Relaxed structures from a DFT study of Ti substituting for Si at the (113) twin boundary in C54 TiSi2

They can include metastable forms and reference structures, such as a clean host or a free molecule. Learned potentials proposed many of the starting structures, and made any amorphous part.

A periodic cell (95 Si and 49 Ti atoms), relaxed in r2SCAN with the first 20 atoms held:
144
Lattice="9.5151 0 0 3.6002 7.5218 0 0 0 28.5201" pbc="T T T"
Si 4.846 6.03 0.62
Si 9.604 6.03 0.62
Si 2.332 2.714 0.798
Si 7.089 2.714 0.798
Si 7.17 7.119 0.988
Si 11.927 7.119 0.988
Ti 4.736 3.611 1.325
Ti 9.494 3.611 1.325
Ti 1.089 0.76 1.959
Ti 5.847 0.76 1.959
Si 5.851 3.106 26.731
Si 10.609 3.106 26.731
Si 4.641 5.986 26.879
Si 9.398 5.986 26.879
Ti 3.598 1.864 27.319
Ti 8.355 1.864 27.319
Si 1.187 0.91 28.019
Si 5.945 0.91 28.019
Ti 2.397 4.916 28.019
Ti 7.155 4.916 28.019
Si 2.35 4.866 2.131
Si 7.109 4.866 2.132
Si 3.526 1.889 2.758
Si 8.282 1.892 2.761
Si 4.796 5.922 3.013
Si 9.554 5.92 3.014
Si 5.933 3.067 3.505
Si 10.69 3.07 3.503
Ti 7.145 7.048 3.666
Ti 11.901 7.049 3.666
Ti 3.538 4.154 4.296
Ti 8.296 4.153 4.302
Si 1.133 0.714 4.49
Si 5.891 0.71 4.492
Si 5.937 5.31 5.119
Si 10.693 5.31 5.12
Si 3.583 1.805 5.261
Si 8.342 1.804 5.268
Si 3.608 6.421 5.829
Si 8.365 6.416 5.837
Ti 5.944 2.944 6.042
Ti 10.703 2.944 6.04
Ti 2.361 0.044 6.619
Ti 7.12 0.038 6.622
Si 3.543 4.106 6.834
Si 8.31 4.1 6.846
Si 4.717 1.185 7.41
Si 9.48 1.192 7.427
Si 5.993 5.212 7.608
Si 10.751 5.198 7.619
Si 2.416 2.304 8.166
Si 7.177 2.295 8.161
Ti 3.584 6.357 8.366
Ti 8.348 6.354 8.385
Ti 4.779 3.432 8.956
Ti 9.53 3.435 8.995
Si 2.343 0 9.16
Si 10.704 7.504 9.166
Si 2.378 4.596 9.794
Si 7.138 4.6 9.788
Si 4.805 1.076 9.929
Si 9.569 1.058 9.95
Si 4.82 5.722 10.45
Si 9.59 5.702 10.524
Ti 2.375 2.231 10.708
Ti 7.141 2.261 10.684
Ti 7.191 6.815 11.293
Ti 11.913 6.806 11.309
Si 4.752 3.404 11.503
Si 9.516 3.436 11.568
Si 5.989 0.476 12.082
Si 1.23 0.43 12.234
Si 2.535 4.392 12.444
Si 7.307 4.434 12.43
Si 3.738 1.515 12.623
Si 8.467 1.504 12.607
Ti 4.85 5.539 12.902
Ti 9.562 5.692 13.087
Ti 5.991 2.636 13.743
Ti 10.717 2.611 13.724
Si 12.13 6.508 13.781
Si 7.143 6.662 13.758
Si 3.367 1.519 14.902
Si 8.422 1.471 14.898
Si 6.01 4.896 15.036
Ti 4.816 7.36 15.035
Si 10.755 4.759 15.111
Si 5.959 0.483 15.246
Ti 3.628 4.01 15.501
Ti 8.343 3.931 15.586
Si 10.672 2.481 16.308
Ti 7.358 6.773 16.27
Ti 11.849 6.772 16.283
Si 5.987 2.702 16.374
Si 9.582 5.595 17.086
Si 4.787 5.688 17.05
Si 3.571 1.602 17.288
Si 8.302 1.605 17.289
Si 2.401 4.44 17.745
Si 7.162 4.471 17.779
Ti 5.961 0.469 17.946
Ti 1.205 0.484 18.008
Ti 4.816 3.391 18.559
Ti 9.582 3.352 18.564
Si 7.217 6.807 18.791
Si 11.982 6.792 18.795
Si 2.428 2.219 19.397
Si 7.166 2.207 19.398
Si 4.766 5.728 19.547
Si 9.526 5.7 19.558
Si 4.753 1.102 20.113
Si 9.503 1.101 20.134
Ti 2.415 4.569 20.319
Ti 7.166 4.569 20.324
Ti 5.992 7.483 20.911
Ti 10.749 7.474 20.915
Si 4.808 3.412 21.115
Si 9.568 3.412 21.117
Si 3.637 6.326 21.704
Si 8.396 6.324 21.699
Si 2.368 2.317 21.893
Si 7.128 2.311 21.895
Si 5.946 5.212 22.447
Si 10.706 5.21 22.448
Ti 4.775 1.157 22.656
Ti 9.532 1.156 22.666
Ti 3.592 4.072 23.266
Ti 8.349 4.071 23.265
Si 6.026 7.52 23.45
Si 10.782 7.518 23.451
Si 5.994 2.905 24.072
Si 10.753 2.907 24.073
Si 3.568 6.436 24.214
Si 8.325 6.438 24.212
Si 3.546 1.804 24.784
Si 8.302 1.803 24.787
Ti 5.998 5.253 24.98
Ti 10.755 5.252 24.98
Ti 1.196 0.7 25.588
Ti 5.953 0.701 25.589
Si 3.613 4.06 25.833
Si 8.371 4.061 25.833
Si 7.152 7.058 26.376
Si 11.909 7.058 26.378

A periodic cell (95 Si and 49 Ti atoms), relaxed in r2SCAN with the first 20 atoms held:
144
Lattice="9.5151 0 0 3.6002 7.5218 0 0 0 28.5201" pbc="T T T"
Si 4.846 6.03 0.62
Si 9.604 6.03 0.62
Si 2.332 2.714 0.798
Si 7.089 2.714 0.798
Si 7.17 7.119 0.988
Si 11.927 7.119 0.988
Ti 4.736 3.611 1.325
Ti 9.494 3.611 1.325
Ti 1.089 0.76 1.959
Ti 5.847 0.76 1.959
Si 5.851 3.106 26.731
Si 10.609 3.106 26.731
Si 4.641 5.986 26.879
Si 9.398 5.986 26.879
Ti 3.598 1.864 27.319
Ti 8.355 1.864 27.319
Si 1.187 0.91 28.019
Si 5.945 0.91 28.019
Ti 2.397 4.916 28.019
Ti 7.155 4.916 28.019
Si 2.353 4.866 2.13
Si 7.111 4.867 2.127
Si 3.526 1.894 2.757
Si 8.285 1.891 2.756
Si 4.797 5.925 3.009
Si 9.557 5.924 3.01
Si 5.94 3.067 3.497
Si 10.697 3.069 3.505
Ti 7.15 7.053 3.659
Ti 11.909 7.051 3.665
Ti 3.544 4.157 4.294
Ti 8.303 4.155 4.288
Si 1.147 0.713 4.492
Si 5.898 0.717 4.486
Si 5.948 5.311 5.096
Si 10.703 5.308 5.108
Si 3.595 1.808 5.259
Si 8.357 1.809 5.259
Si 3.619 6.422 5.83
Si 8.374 6.421 5.814
Ti 5.958 2.95 6.033
Ti 10.721 2.945 6.051
Ti 7.131 0.045 6.611
Ti 2.373 0.051 6.628
Si 3.549 4.106 6.827
Si 8.326 4.108 6.822
Si 4.737 1.192 7.399
Si 9.49 1.193 7.418
Si 5.987 5.217 7.563
Si 10.766 5.215 7.593
Si 7.201 2.297 8.137
Si 2.436 2.297 8.204
Ti 8.372 6.367 8.342
Ti 3.626 6.363 8.378
Ti 4.786 3.442 8.929
Ti 9.557 3.445 8.96
Si 10.725 7.519 9.145
Si 5.989 7.501 9.185
Si 2.42 4.571 9.734
Si 7.137 4.594 9.651
Si 4.809 1.059 9.922
Si 9.654 1.079 9.934
Si 4.829 5.71 10.528
Si 9.588 5.74 10.452
Ti 7.194 2.22 10.674
Ti 2.49 2.238 10.806
Ti 7.201 6.766 11.324
Ti 11.936 6.882 11.308
Si 4.974 3.408 11.388
Si 9.58 3.41 11.511
Si 7.353 4.326 12.031
Si 5.811 0.582 12.11
Si 1.302 0.451 12.188
Si 2.261 4.583 12.197
Si 8.54 1.531 12.643
Ti 9.557 5.686 12.97
Ti 4.809 5.55 13.057
Si 3.635 3.081 13.239
Ti 3.543 0.687 13.788
Ti 6.098 2.74 13.771
Ti 10.667 2.695 13.763
Si 11.986 6.715 13.764
Si 7.28 5.651 13.879
Si 8.267 1.503 14.909
Si 10.773 4.867 15.056
Si 5.741 0.559 15.334
Si 1.435 0.532 15.38
Si 5.847 4.719 15.359
Ti 3.577 3.764 15.694
Ti 8.363 3.927 15.655
Ti 7.219 6.714 16.24
Ti 11.98 6.781 16.238
Si 10.744 2.702 16.425
Si 6.048 2.621 16.492
Si 9.578 5.644 17.038
Si 3.508 1.587 17.126
Si 4.685 5.651 17.122
Si 8.314 1.586 17.316
Si 2.369 4.465 17.814
Si 7.161 4.472 17.822
Ti 1.176 0.468 17.984
Ti 5.95 0.459 17.973
Ti 4.775 3.348 18.592
Ti 9.548 3.36 18.593
Si 7.187 6.821 18.777
Si 11.956 6.802 18.785
Si 2.443 2.191 19.357
Si 7.152 2.202 19.417
Si 4.764 5.688 19.588
Si 9.507 5.709 19.554
Si 4.72 1.095 20.123
Si 9.498 1.098 20.136
Ti 2.394 4.56 20.34
Ti 7.153 4.565 20.339
Ti 5.977 7.47 20.918
Ti 10.733 7.47 20.912
Si 4.797 3.398 21.135
Si 9.56 3.404 21.134
Si 3.615 6.321 21.709
Si 8.382 6.322 21.704
Si 2.353 2.308 21.883
Si 7.114 2.303 21.906
Si 5.931 5.207 22.457
Si 10.689 5.207 22.457
Ti 4.765 1.149 22.668
Ti 9.525 1.149 22.67
Ti 3.577 4.066 23.272
Ti 8.336 4.067 23.272
Si 6.017 7.515 23.455
Si 10.775 7.514 23.455
Si 5.982 2.902 24.079
Si 10.746 2.901 24.072
Si 3.563 6.433 24.218
Si 8.319 6.434 24.216
Si 3.537 1.799 24.789
Si 8.296 1.8 24.79
Ti 5.995 5.249 24.984
Ti 10.753 5.249 24.984
Ti 1.188 0.699 25.591
Ti 5.946 0.699 25.591
Si 3.612 4.059 25.836
Si 8.37 4.059 25.836
Si 7.148 7.056 26.38
Si 11.905 7.056 26.38

A periodic cell (95 Si and 49 Ti atoms), relaxed in r2SCAN with the first 20 atoms held:
144
Lattice="9.5151 0 0 3.6002 7.5218 0 0 0 28.5201" pbc="T T T"
Si 4.846 6.03 0.62
Si 9.604 6.03 0.62
Si 2.332 2.714 0.798
Si 7.089 2.714 0.798
Si 7.17 7.119 0.988
Si 11.927 7.119 0.988
Ti 4.736 3.611 1.325
Ti 9.494 3.611 1.325
Ti 1.089 0.76 1.959
Ti 5.847 0.76 1.959
Si 5.851 3.106 26.731
Si 10.609 3.106 26.731
Si 4.641 5.986 26.879
Si 9.398 5.986 26.879
Ti 3.598 1.864 27.319
Ti 8.355 1.864 27.319
Si 1.187 0.91 28.019
Si 5.945 0.91 28.019
Ti 2.397 4.916 28.019
Ti 7.155 4.916 28.019
Si 2.342 4.865 2.136
Si 7.094 4.867 2.134
Si 3.516 1.895 2.766
Si 8.275 1.891 2.756
Si 4.781 5.916 3.015
Si 9.537 5.924 3.015
Si 5.917 3.07 3.515
Si 10.677 3.067 3.512
Ti 7.123 7.05 3.67
Ti 11.883 7.05 3.67
Ti 3.517 4.155 4.317
Ti 8.272 4.16 4.304
Si 1.105 0.711 4.501
Si 5.86 0.716 4.495
Si 5.907 5.312 5.13
Si 10.665 5.317 5.124
Si 3.557 1.804 5.279
Si 8.299 1.805 5.256
Si 3.578 6.413 5.84
Si 8.336 6.423 5.841
Ti 5.908 2.948 6.063
Ti 10.666 2.95 6.053
Ti 7.069 0.059 6.637
Ti 2.325 0.041 6.65
Si 8.25 4.107 6.832
Si 3.513 4.094 6.876
Si 9.419 1.177 7.383
Si 4.669 1.228 7.463
Si 5.923 5.198 7.637
Si 10.701 5.221 7.612
Si 2.379 2.288 8.181
Si 7.114 2.306 8.218
Ti 3.532 6.349 8.384
Ti 8.281 6.394 8.393
Ti 9.495 3.433 8.926
Ti 4.723 3.464 9.085
Si 7.034 0.02 9.163
Si 5.893 7.493 9.221
Si 7.192 4.535 9.678
Si 2.36 4.568 9.791
Si 9.496 1.03 9.854
Si 4.707 1.105 10.013
Si 9.492 5.824 10.507
Si 4.638 5.907 10.586
Ti 2.158 2.172 10.714
Ti 7.202 2.191 10.834
Ti 11.779 6.815 11.289
Si 9.682 3.597 11.369
Ti 7.167 6.762 11.364
Si 5.913 4.214 11.63
Si 9.491 1.106 12.322
Ti 4.123 2.41 12.266
Si 2.527 4.474 12.303
Si 5.915 0.508 12.362
Si 2.328 0.634 12.985
Ti 9.633 5.622 13.022
Si 8.242 3.307 13.069
Ti 4.747 5.839 13.203
Si 7.269 5.492 13.624
Ti 10.744 2.788 13.775
Si 11.856 6.705 13.757
Ti 6.046 2.789 13.924
Si 3.816 1.516 14.712
Si 8.454 1.503 14.734
Si 6 0.364 15.087
Si 10.856 4.9 15.114
Si 1.327 0.345 15.289
Si 5.928 4.86 15.338
Ti 3.665 3.873 15.638
Ti 8.421 3.902 15.61
Ti 7.348 6.785 16.157
Ti 12.129 6.783 16.219
Si 1.335 2.664 16.378
Si 6.088 2.634 16.473
Si 9.633 5.646 17.029
Si 3.608 1.64 17.18
Si 8.368 1.627 17.192
Si 4.774 5.65 17.163
Si 2.457 4.467 17.79
Si 7.221 4.476 17.784
Ti 1.267 0.495 17.94
Ti 6.032 0.467 17.906
Ti 4.86 3.375 18.595
Ti 9.624 3.365 18.555
Si 7.256 6.821 18.725
Si 12.02 6.826 18.751
Si 2.505 2.209 19.379
Si 7.248 2.205 19.374
Si 9.577 5.72 19.532
Si 4.834 5.71 19.596
Si 4.808 1.098 20.088
Si 9.564 1.107 20.105
Ti 2.454 4.579 20.324
Ti 7.214 4.576 20.313
Ti 6.053 7.483 20.897
Ti 10.803 7.476 20.892
Si 4.851 3.408 21.127
Si 9.609 3.415 21.108
Si 3.671 6.336 21.702
Si 8.443 6.326 21.686
Si 2.4 2.317 21.879
Si 7.16 2.314 21.877
Si 5.987 5.214 22.443
Si 10.739 5.213 22.444
Ti 4.805 1.155 22.648
Ti 9.562 1.162 22.653
Ti 3.623 4.073 23.263
Ti 8.382 4.071 23.259
Si 2.449 0.001 23.441
Si 7.207 0.002 23.44
Si 6.023 2.904 24.068
Si 10.781 2.906 24.069
Si 3.59 6.439 24.21
Si 8.345 6.438 24.204
Si 3.57 1.802 24.779
Si 8.327 1.802 24.78
Ti 6.01 5.255 24.977
Ti 10.767 5.255 24.977
Ti 1.216 0.7 25.585
Ti 5.973 0.699 25.584
Si 3.62 4.06 25.83
Si 8.377 4.061 25.829
Si 7.162 7.059 26.372
Si 11.92 7.06 26.372

A periodic cell (96 Si and 48 Ti atoms), relaxed in r2SCAN with the first 20 atoms held:
144
Lattice="9.5151 0 0 3.6002 7.5218 0 0 0 28.5201" pbc="T T T"
Si 4.846 6.03 0.62
Si 9.604 6.03 0.62
Si 2.332 2.714 0.798
Si 7.089 2.714 0.798
Si 7.17 7.119 0.988
Si 11.927 7.119 0.988
Ti 4.736 3.611 1.325
Ti 9.494 3.611 1.325
Ti 1.089 0.76 1.959
Ti 5.847 0.76 1.959
Si 5.851 3.106 26.731
Si 10.609 3.106 26.731
Si 4.641 5.986 26.879
Si 9.398 5.986 26.879
Ti 3.598 1.864 27.319
Ti 8.355 1.864 27.319
Si 1.187 0.91 28.019
Si 5.945 0.91 28.019
Ti 2.397 4.916 28.019
Ti 7.155 4.916 28.019
Si 2.35 4.864 2.14
Si 7.103 4.866 2.135
Si 3.521 1.893 2.764
Si 8.279 1.888 2.759
Si 4.794 5.914 3.018
Si 9.552 5.92 3.016
Si 5.926 3.07 3.513
Si 10.687 3.065 3.515
Ti 7.139 7.048 3.67
Ti 11.901 7.046 3.675
Ti 3.532 4.152 4.324
Ti 8.287 4.155 4.304
Si 1.127 0.706 4.507
Si 5.885 0.714 4.494
Si 5.927 5.311 5.134
Si 10.684 5.31 5.13
Si 3.573 1.8 5.273
Si 8.332 1.802 5.262
Si 8.362 6.419 5.833
Si 3.602 6.408 5.851
Ti 5.941 2.946 6.059
Ti 10.7 2.943 6.062
Ti 7.103 0.05 6.634
Ti 2.353 0.041 6.663
Si 8.287 4.107 6.836
Si 3.552 4.081 6.893
Si 4.697 1.214 7.423
Si 9.457 1.175 7.402
Si 5.957 5.194 7.646
Si 10.754 5.207 7.619
Si 2.406 2.289 8.217
Si 7.157 2.298 8.203
Ti 3.572 6.345 8.399
Ti 8.333 6.374 8.373
Ti 9.533 3.431 8.942
Ti 4.766 3.452 9.107
Si 7.102 0.001 9.165
Si 5.94 7.497 9.239
Si 7.24 4.542 9.672
Si 2.387 4.56 9.831
Si 4.793 1.015 9.9
Si 9.55 1.042 9.896
Si 9.559 5.766 10.49
Si 4.68 5.912 10.604
Ti 2.283 2.187 10.778
Ti 7.206 2.207 10.8
Ti 11.838 6.78 11.304
Si 9.727 3.555 11.397
Ti 7.221 6.768 11.351
Si 6.011 4.309 11.653
Si 4.47 2.433 11.849
Si 6.001 0.499 12.309
Si 9.555 1.055 12.349
Si 2.608 4.399 12.433
Si 2.369 0.651 13.008
Ti 9.577 5.649 13.014
Si 8.198 3.316 13.052
Ti 4.73 5.907 13.226
Si 7.236 5.536 13.627
Ti 5.938 2.804 13.83
Ti 10.683 2.78 13.815
Si 11.806 6.696 13.764
Si 8.393 1.511 14.716
Si 3.725 1.634 14.672
Si 5.859 0.397 14.965
Si 10.778 4.912 15.105
Si 1.203 0.351 15.299
Si 5.873 4.844 15.317
Ti 3.576 3.932 15.629
Ti 8.357 3.911 15.585
Ti 7.265 6.801 16.123
Ti 12.04 6.796 16.222
Si 6.038 2.638 16.422
Si 10.777 2.685 16.388
Si 9.557 5.661 17.02
Si 3.547 1.646 17.142
Si 4.716 5.679 17.135
Si 8.293 1.649 17.171
Si 2.386 4.492 17.785
Si 7.157 4.491 17.757
Ti 1.203 0.511 17.935
Ti 5.968 0.488 17.875
Ti 9.558 3.381 18.549
Ti 4.801 3.386 18.565
Si 7.201 6.837 18.698
Si 11.965 6.844 18.745
Si 2.452 2.222 19.364
Si 7.191 2.213 19.36
Si 9.525 5.737 19.52
Si 4.78 5.723 19.573
Si 4.757 1.109 20.068
Si 9.51 1.121 20.099
Ti 2.407 4.59 20.313
Ti 7.166 4.588 20.293
Ti 6.007 7.492 20.881
Ti 10.755 7.488 20.885
Si 4.809 3.419 21.106
Si 9.567 3.428 21.1
Si 3.631 6.344 21.691
Si 8.399 6.333 21.675
Si 2.362 2.328 21.866
Si 7.122 2.326 21.866
Si 5.951 5.22 22.431
Si 10.703 5.222 22.436
Ti 4.772 1.164 22.634
Ti 9.53 1.17 22.644
Ti 3.593 4.079 23.255
Ti 8.35 4.077 23.255
Si 2.423 0.008 23.429
Si 7.18 0.009 23.433
Si 5.996 2.906 24.06
Si 10.755 2.91 24.061
Si 3.569 6.445 24.203
Si 8.323 6.446 24.195
Si 3.548 1.806 24.775
Si 8.305 1.807 24.778
Ti 5.995 5.259 24.967
Ti 10.752 5.259 24.969
Ti 1.199 0.703 25.582
Ti 5.955 0.702 25.583
Si 3.612 4.064 25.826
Si 8.368 4.064 25.826
Si 7.153 7.059 26.366
Si 11.911 7.059 26.368

A periodic cell (95 Si and 49 Ti atoms), relaxed in r2SCAN with the first 20 atoms held:
144
Lattice="9.5151 0 0 3.6002 7.5218 0 0 0 28.5201" pbc="T T T"
Si 4.846 6.03 0.62
Si 9.604 6.03 0.62
Si 2.332 2.714 0.798
Si 7.089 2.714 0.798
Si 7.17 7.119 0.988
Si 11.927 7.119 0.988
Ti 4.736 3.611 1.325
Ti 9.494 3.611 1.325
Ti 1.089 0.76 1.959
Ti 5.847 0.76 1.959
Si 5.851 3.106 26.731
Si 10.609 3.106 26.731
Si 4.641 5.986 26.879
Si 9.398 5.986 26.879
Ti 3.598 1.864 27.319
Ti 8.355 1.864 27.319
Si 1.187 0.91 28.019
Si 5.945 0.91 28.019
Ti 2.397 4.916 28.019
Ti 7.155 4.916 28.019
Si 2.344 4.867 2.132
Si 7.102 4.869 2.128
Si 3.522 1.896 2.76
Si 8.279 1.895 2.759
Si 4.785 5.924 3.013
Si 9.545 5.925 3.012
Si 5.923 3.076 3.503
Si 10.681 3.073 3.508
Ti 7.132 7.056 3.663
Ti 11.89 7.054 3.666
Ti 3.525 4.162 4.305
Ti 8.283 4.164 4.297
Si 1.117 0.718 4.492
Si 5.875 0.723 4.487
Si 5.922 5.325 5.12
Si 10.677 5.32 5.121
Si 3.562 1.813 5.265
Si 8.322 1.818 5.263
Si 3.589 6.428 5.837
Si 8.344 6.435 5.83
Ti 5.921 2.96 6.037
Ti 10.683 2.955 6.047
Ti 2.337 0.058 6.63
Ti 7.097 0.056 6.613
Si 3.522 4.111 6.849
Si 8.282 4.124 6.833
Si 4.692 1.208 7.412
Si 9.45 1.205 7.414
Si 5.963 5.222 7.611
Si 10.724 5.221 7.614
Si 7.152 2.323 8.147
Si 2.386 2.316 8.192
Ti 3.553 6.376 8.385
Ti 8.314 6.378 8.37
Ti 4.752 3.45 8.98
Ti 9.498 3.462 8.974
Si 7.057 0.018 9.146
Si 2.309 0.006 9.176
Si 2.345 4.596 9.796
Si 7.101 4.634 9.787
Si 4.767 1.082 9.924
Si 9.523 1.117 9.933
Si 4.793 5.712 10.495
Si 9.557 5.735 10.49
Ti 7.091 2.293 10.666
Ti 2.345 2.261 10.755
Ti 11.913 6.832 11.227
Ti 7.129 6.841 11.324
Si 9.518 3.474 11.542
Si 4.702 3.464 11.555
Si 1.094 0.435 12.132
Si 6.031 0.443 12.087
Si 7.242 4.433 12.398
Si 3.778 1.519 12.638
Si 8.408 1.635 12.609
Si 2.448 4.522 12.569
Ti 4.798 5.619 13.03
Ti 9.463 5.638 13.052
Ti 6.008 2.593 13.729
Ti 10.695 2.619 13.768
Si 7.133 6.654 13.762
Ti 11.879 6.897 13.804
Si 3.429 1.468 14.887
Si 8.349 1.598 14.943
Si 6.061 4.794 15.048
Si 10.792 4.902 15.04
Si 1.094 0.285 15.179
Si 6.096 0.215 15.271
Ti 3.62 3.92 15.549
Ti 8.418 3.925 15.63
Ti 7.303 6.737 16.226
Si 6.017 2.594 16.343
Si 10.774 2.658 16.402
Ti 12.058 6.772 16.368
Si 4.875 5.592 17.035
Si 9.635 5.606 17.079
Si 3.585 1.567 17.272
Si 8.352 1.61 17.344
Si 2.453 4.428 17.784
Si 7.205 4.429 17.794
Ti 1.232 0.449 17.93
Ti 6.003 0.452 17.96
Ti 4.855 3.327 18.567
Ti 9.612 3.361 18.603
Si 7.25 6.781 18.766
Si 12.005 6.79 18.835
Si 2.455 2.18 19.395
Si 7.201 2.193 19.42
Si 4.811 5.682 19.538
Si 9.558 5.705 19.564
Si 4.778 1.075 20.12
Si 9.544 1.087 20.126
Ti 2.442 4.547 20.333
Ti 7.2 4.556 20.334
Ti 6.025 7.453 20.907
Ti 10.78 7.464 20.931
Si 4.84 3.392 21.119
Si 9.595 3.397 21.138
Si 3.671 6.31 21.7
Si 8.423 6.313 21.707
Si 2.392 2.291 21.895
Si 7.152 2.298 21.908
Si 5.969 5.198 22.452
Si 10.728 5.202 22.455
Ti 4.797 1.143 22.665
Ti 9.555 1.141 22.668
Ti 3.612 4.059 23.263
Ti 8.368 4.063 23.272
Si 6.043 7.507 23.451
Si 10.801 7.507 23.462
Si 6.009 2.899 24.078
Si 10.77 2.897 24.076
Si 3.583 6.425 24.214
Si 8.34 6.428 24.218
Si 3.559 1.794 24.785
Si 8.317 1.796 24.788
Ti 6.009 5.246 24.986
Ti 10.766 5.245 24.987
Ti 1.208 0.695 25.589
Ti 5.963 0.696 25.591
Si 3.62 4.057 25.832
Si 8.377 4.056 25.836
Si 7.157 7.057 26.378
Si 11.915 7.056 26.379

A periodic cell (95 Si and 49 Ti atoms), relaxed in r2SCAN with the first 20 atoms held:
144
Lattice="9.5151 0 0 3.6002 7.5218 0 0 0 28.5201" pbc="T T T"
Si 4.846 6.03 0.62
Si 9.604 6.03 0.62
Si 2.332 2.714 0.798
Si 7.089 2.714 0.798
Si 7.17 7.119 0.988
Si 11.927 7.119 0.988
Ti 4.736 3.611 1.325
Ti 9.494 3.611 1.325
Ti 1.089 0.76 1.959
Ti 5.847 0.76 1.959
Si 5.851 3.106 26.731
Si 10.609 3.106 26.731
Si 4.641 5.986 26.879
Si 9.398 5.986 26.879
Ti 3.598 1.864 27.319
Ti 8.355 1.864 27.319
Si 1.187 0.91 28.019
Si 5.945 0.91 28.019
Ti 2.397 4.916 28.019
Ti 7.155 4.916 28.019
Si 2.345 4.868 2.131
Si 7.102 4.868 2.13
Si 3.522 1.894 2.76
Si 8.28 1.895 2.759
Si 4.786 5.924 3.013
Si 9.545 5.925 3.013
Si 5.923 3.074 3.506
Si 10.681 3.074 3.506
Ti 7.133 7.053 3.665
Ti 11.891 7.054 3.665
Ti 3.527 4.161 4.302
Ti 8.283 4.162 4.299
Si 1.119 0.72 4.492
Si 5.875 0.72 4.49
Si 5.922 5.322 5.122
Si 10.679 5.32 5.119
Si 3.563 1.813 5.264
Si 8.32 1.815 5.262
Si 3.588 6.43 5.836
Si 8.345 6.431 5.835
Ti 5.922 2.956 6.041
Ti 10.682 2.957 6.043
Ti 2.339 0.055 6.629
Ti 7.096 0.055 6.621
Si 3.524 4.118 6.844
Si 8.28 4.118 6.838
Si 4.692 1.204 7.417
Si 9.451 1.202 7.412
Si 5.966 5.217 7.614
Si 10.723 5.221 7.61
Si 2.39 2.316 8.168
Si 7.146 2.316 8.161
Ti 3.558 6.373 8.377
Ti 8.315 6.373 8.378
Ti 4.744 3.454 8.987
Ti 9.499 3.461 8.971
Si 2.31 0.007 9.178
Si 7.064 0.009 9.163
Si 2.34 4.625 9.786
Si 7.099 4.622 9.79
Si 4.763 1.087 9.934
Si 9.512 1.093 9.909
Si 4.79 5.714 10.502
Si 9.545 5.729 10.505
Ti 2.328 2.272 10.702
Ti 7.093 2.276 10.69
Ti 7.142 6.813 11.313
Ti 11.896 6.837 11.3
Si 9.468 3.471 11.521
Si 4.727 3.445 11.557
Si 1.181 0.451 12.105
Si 5.933 0.477 12.087
Si 2.477 4.46 12.396
Si 7.252 4.412 12.472
Si 3.689 1.522 12.604
Si 8.446 1.536 12.585
Ti 4.74 5.65 13.041
Ti 9.503 5.675 13.057
Ti 10.708 2.625 13.586
Si 11.885 6.609 13.743
Ti 5.947 2.605 13.758
Si 7.12 6.618 13.762
Si 1.187 0.171 14.771
Si 3.456 1.496 14.876
Si 8.389 1.54 14.873
Si 10.793 4.741 15.068
Si 5.984 4.814 15.065
Si 5.979 0.402 15.265
Ti 8.346 3.981 15.527
Ti 3.647 3.901 15.607
Ti 1.202 2.331 16.246
Ti 7.294 6.758 16.247
Ti 12.093 6.77 16.211
Si 6.042 2.647 16.388
Si 9.637 5.599 17.024
Si 4.843 5.573 17.064
Si 3.588 1.593 17.305
Si 8.372 1.601 17.302
Si 2.389 4.351 17.764
Si 7.22 4.446 17.784
Ti 6.003 0.469 17.924
Ti 1.244 0.366 18.023
Ti 4.86 3.345 18.584
Ti 9.587 3.361 18.616
Si 7.265 6.784 18.781
Si 12.012 6.757 18.769
Si 2.407 2.223 19.36
Si 7.221 2.19 19.403
Si 9.578 5.71 19.545
Si 4.793 5.689 19.568
Si 4.794 1.074 20.117
Si 9.515 1.083 20.133
Ti 2.443 4.559 20.334
Ti 7.207 4.555 20.328
Ti 6.026 7.461 20.902
Ti 10.791 7.458 20.914
Si 4.836 3.391 21.123
Si 9.602 3.4 21.142
Si 3.668 6.313 21.712
Si 8.43 6.315 21.698
Si 2.395 2.3 21.888
Si 7.149 2.296 21.901
Si 5.969 5.198 22.448
Si 10.729 5.205 22.455
Ti 4.795 1.144 22.66
Ti 9.553 1.146 22.671
Ti 3.614 4.061 23.267
Ti 8.366 4.064 23.27
Si 6.043 7.511 23.449
Si 10.8 7.511 23.456
Si 6.01 2.897 24.076
Si 10.773 2.902 24.072
Si 3.582 6.427 24.219
Si 8.34 6.431 24.212
Si 3.56 1.795 24.784
Si 8.318 1.796 24.789
Ti 6.008 5.247 24.983
Ti 10.766 5.248 24.987
Ti 1.208 0.697 25.588
Ti 5.965 0.696 25.59
Si 3.62 4.057 25.835
Si 8.377 4.058 25.835
Si 7.158 7.057 26.376
Si 11.914 7.056 26.381
